Crystal record: HfTiBr6 (P-31m)

The starting structure is a guess, made by putting other elements into another crystal's structure, and relaxing or resizing it with learned potentials.

How was it computed?
r2SCAN+D3(BJ): meta-GGA DFT (VASP), gave the structure
rev-vdW-DF2: plane-wave DFT (VASP), relaxed for itself
HSE06+D3(BJ): hybrid DFT (VASP), at the r2SCAN+D3(BJ) geometry

Computing times, on virtual CPUs of a shared Intel Xeon server
Method | k-points | One run
r2SCAN+D3(BJ) (VASP) | 7×7×7 | not given
r2SCAN+D3(BJ) (GPAW) | 7×7×7 | 4.5 min on 8 CPUs
rev-vdW-DF2 (VASP) | 7×7×7 | not given
HSE06+D3(BJ) (VASP) | 6×6×6 | not given
PBEsol+DMFT (w2dynamics) | 6×6×6 | not given
One run is the wall time to compute the 8-atom cell from scratch, at fixed geometry with those k-points, plus any analysis of its bands, orbitals and charges, which differs between methods. HSE06+D3(BJ) (VASP) takes its exact exchange from every second k-point along each axis. DMFT's k-points and times are for primitive cells, which can have fewer atoms, and one run covers its bands and all the iterations of its loop.

r2SCAN+D3(BJ) tends to overstate a metal's moments. r2SCAN+D3(BJ) often misses the gap of magnetic compounds like this one. The formation energy's elemental references include the Br2 molecule. The density of states is a broadened average over interpolated bands, and can be 20% or more from the value at the Fermi level itself. The spins were started parallel, and another order may lie lower. The k-mesh alone can make changes of about 3% in the density of states, so its trend here is hardly resolved. A review of the runs doubts the spin moment per atom from rev-vdW-DF2 (VASP) and r2SCAN+D3(BJ) (VASP), as the k-mesh, or the interpolation on it, may be too coarse.

Where are the atoms?
The crystal is trigonal (P-31m). Its primitive cell in extended XYZ format, in Å:
8
Lattice="6.6715 0 0 -3.3357 5.7777 0 0 0 6.0795" pbc="T T T"
Ti 0 0 3.04
Br 2.128 0 1.54
Br 4.544 0 4.539
Br -1.064 1.843 1.54
Br -2.272 3.935 4.539
Br 2.272 3.935 1.54
Br 1.064 1.843 4.539
Hf 0 0 0

What does the calculation predict?
Method | Formation energy (eV/atom) | Spin moment per atom (μB) | Volume per atom (Å³) | Density of states within 0.4 eV of E_F (states/eV per atom)
r2SCAN+D3(BJ) | −1.712 | 0.07 | 29.29 | 0.41
rev-vdW-DF2 | −1.581 | 0.07 | 29.02 | 0.51
HSE06+D3(BJ) | n/a | 0.00 | n/a | n/a

It has no band gap in r2SCAN+D3(BJ), and the states at the Fermi level are mainly Ti d. With 9×9×9 k-points in place of 7×7×7, r2SCAN+D3(BJ) gives a spin moment per atom of 0.11 μB. Dynamical mean-field theory (PBEsol+DMFT in w2dynamics; U = 4.6 eV and J = 0.57 eV on Ti d; a static U of 3 eV on Br p) describes the paramagnet at 600 K. Such results depend on U and J, and some true Mott insulators stay metals. The paramagnet is a bad metal, in which d electrons of Ti scatter too strongly to form quasiparticles, so it has no mass enhancement. It has unscreened d moments of up to 1.6 μB.